Relaxed crystal structures

Sc3SiN (P4/mbm), relaxed in r2SCAN:
{"group": "P4/mbm", "cell": {"a": 6.074, "c": 4.424}, "sites": [["Sc", "2a", 0, 0, 0], ["Sc", "4h", 0.2018, 0.7018, 0.5], ["Si", "2d", 0, 0.5, 0], ["N", "2b", 0, 0, 0.5]]}

Sc3GeN (P4/mbm), relaxed in r2SCAN:
{"group": "P4/mbm", "cell": {"a": 6.095, "c": 4.446}, "sites": [["Sc", "2a", 0, 0, 0], ["Sc", "4h", 0.2026, 0.7026, 0.5], ["Ge", "2d", 0, 0.5, 0], ["N", "2b", 0, 0, 0.5]]}

Sc2Zn2In (P4/mbm), relaxed in r2SCAN:
{"group": "P4/mbm", "cell": {"a": 7.118, "c": 3.806}, "sites": [["Sc", "4g", 0.1686, 0.6686, 0], ["Zn", "4h", 0.3753, 0.8753, 0.5], ["In", "2b", 0, 0, 0.5]]}
